Relaxed structures: PtTeS on HfSSe

In the stack, the two sheets are strained by up to about 3% to share a cell.

The stack (Hf7Pt7S14Se7Te7), relaxed in r2SCAN+rVV10:
42
Lattice="9.8493 0 0 4.9247 8.5297 0 0 0 22.9669" pbc="T T F"
S 4.221 0.813 7.014
S 10.553 2.032 7.014
S 7.036 3.248 7.014
S 3.518 4.468 7.014
S 9.85 5.687 7.015
S 6.332 6.903 7.014
S 12.662 8.125 7.014
Hf -0.001 0 8.389
Hf 6.331 1.218 8.386
Hf 2.814 2.439 8.387
Hf 9.147 3.655 8.388
Hf 5.629 4.873 8.387
Hf 11.959 6.092 8.388
Hf 8.442 7.311 8.388
Se 2.108 0.411 9.969
Se 8.438 1.622 9.977
Se 4.926 2.844 9.985
Se 11.254 4.062 9.985
Se 7.744 5.283 9.979
Se 4.224 6.494 9.968
Se 10.553 7.716 9.984
S 5.939 0.984 13.292
S 9.463 2.206 13.298
S 3.124 3.419 13.292
S 6.636 4.636 13.297
S 10.159 5.855 13.291
S 13.673 7.08 13.305
S 7.349 8.286 13.305
Pt 0.31 0.171 14.52
Pt 3.829 1.39 14.517
Pt 7.345 2.607 14.517
Pt 10.864 3.825 14.52
Pt 4.531 5.044 14.518
Pt 8.049 6.261 14.52
Pt 11.564 7.482 14.52
Te 8.048 0.576 15.986
Te 1.718 1.795 15.988
Te 5.236 3.014 15.985
Te 8.753 4.23 15.989
Te 12.27 5.452 15.989
Te 5.938 6.668 15.987
Te 9.453 7.888 15.987
